Relaxed structures: Fm-3m Pd(111) on Cmcm CaAg(010)

6 cells of Pd(111) on 2 of CaAg(010), with [1-21] along [001]; the film is strained by −1.6% and −3.7% in the plane and +2.9% along its normal. The learned potential PET-MAD placed the film on the substrate, for up to three pairs of terminations. DFT then relaxed up to 6 Å on each side of the interface, with the rest of the substrate held and the rest of the film rigid, and the same atoms of each slab alone.

The interface (12 Ag, 12 Ca and 36 Pd atoms), relaxed in r2SCAN+rVV10:
60
Lattice="0 4.6953 0 -7.9589 0 0 0 0 40.96" pbc="T T F"
Ca -7.957 1.175 6.529
Ca -3.978 1.175 6.529
Ag -5.971 3.523 7.303
Ag -1.992 3.523 7.303
Ag -5.969 1.174 8.921
Ag -1.99 1.174 8.921
Ca -3.983 3.521 9.685
Ca -0.003 3.521 9.685
Ca -5.969 1.174 12.092
Ca -1.99 1.174 12.092
Ag -3.979 3.522 12.867
Ag 0 3.522 12.867
Ag -3.979 1.174 14.516
Ag 0 1.174 14.516
Ca -5.969 3.522 15.292
Ca -1.99 3.522 15.292
Ca -3.982 1.183 17.74
Ca -0.003 1.175 17.739
Ag -5.972 3.526 18.39
Ag -1.995 3.526 18.389
Ag -5.978 1.178 20.37
Ag -1.991 1.191 20.37
Ca -3.984 3.533 20.667
Ca -0.007 3.537 20.665
Pd -1.411 4.675 22.845
Pd -5.382 2.347 22.855
Pd -2.701 2.335 22.864
Pd -6.671 4.685 22.856
Pd -4.045 0.034 23.025
Pd -0.065 2.271 22.996
Pd -5.379 3.892 25.247
Pd -2.708 3.89 25.244
Pd -0.065 3.899 25.213
Pd -6.689 1.536 25.26
Pd -1.399 1.532 25.26
Pd -4.044 1.581 25.259
Pd -6.7 3.076 27.547
Pd -1.39 3.076 27.546
Pd -5.371 0.729 27.555
Pd -2.719 0.728 27.555
Pd -0.066 0.721 27.552
Pd -4.045 3.079 27.556
Pd -5.372 2.226 29.847
Pd -2.719 2.226 29.847
Pd -0.066 2.226 29.847
Pd -6.698 4.573 29.847
Pd -4.045 4.573 29.847
Pd -1.392 4.573 29.847
Pd -6.697 1.431 32.138
Pd -4.044 1.431 32.138
Pd -1.391 1.431 32.138
Pd -5.37 3.778 32.138
Pd -2.717 3.778 32.138
Pd -0.065 3.778 32.138
Pd -5.369 0.643 34.456
Pd -2.716 0.643 34.456
Pd -0.063 0.643 34.456
Pd -6.696 2.991 34.456
Pd -4.043 2.991 34.456
Pd -1.39 2.991 34.456

The slab of Cmcm CaAg(010) alone (12 Ag and 12 Ca atoms), relaxed in r2SCAN+rVV10:
24
Lattice="0 4.6953 0 -7.9589 0 0 0 0 28" pbc="T T F"
Ca -7.957 1.175 6.836
Ca -3.978 1.175 6.836
Ag -5.971 3.523 7.61
Ag -1.992 3.523 7.61
Ag -5.969 1.174 9.229
Ag -1.99 1.174 9.229
Ca -3.983 3.521 9.992
Ca -0.003 3.521 9.992
Ca -5.969 1.174 12.399
Ca -1.99 1.174 12.399
Ag -3.979 3.522 13.175
Ag 0 3.522 13.175
Ag -3.979 1.174 14.823
Ag 0 1.174 14.823
Ca -5.969 3.522 15.599
Ca -1.99 3.522 15.599
Ca -7.955 1.175 18.005
Ca -3.976 1.175 18.005
Ag -5.966 3.523 18.774
Ag -1.987 3.523 18.774
Ag -5.965 1.174 20.391
Ag -1.985 1.174 20.391
Ca -7.954 3.519 21.164
Ca -3.975 3.519 21.164

The strained slab of Fm-3m Pd(111) alone (36 Pd atoms), relaxed in r2SCAN+rVV10:
36
Lattice="0 4.6953 0 -7.9589 0 0 0 0 25.6" pbc="T T F"
Pd -6.695 0.007 7.05
Pd -1.387 0.008 7.05
Pd -4.041 0.008 7.058
Pd -5.367 2.357 7.053
Pd -2.715 2.357 7.053
Pd -0.063 2.356 7.052
Pd -6.7 1.542 9.367
Pd -4.047 1.544 9.372
Pd -1.394 1.542 9.368
Pd -5.376 3.891 9.37
Pd -2.721 3.891 9.372
Pd -0.068 3.891 9.367
Pd -5.379 0.728 11.657
Pd -2.725 0.728 11.656
Pd -0.072 0.727 11.655
Pd -6.705 3.075 11.655
Pd -4.053 3.075 11.656
Pd -1.399 3.075 11.655
Pd -5.379 2.263 13.942
Pd -2.726 2.263 13.942
Pd -0.073 2.263 13.942
Pd -6.705 4.61 13.942
Pd -4.052 4.61 13.942
Pd -1.399 4.61 13.942
Pd -6.704 1.468 16.232
Pd -4.051 1.468 16.232
Pd -1.398 1.468 16.232
Pd -5.378 3.815 16.232
Pd -2.725 3.815 16.232
Pd -0.072 3.815 16.232
Pd -5.376 0.68 18.55
Pd -2.723 0.68 18.55
Pd -0.07 0.68 18.55
Pd -6.703 3.028 18.55
Pd -4.05 3.028 18.55
Pd -1.397 3.028 18.55
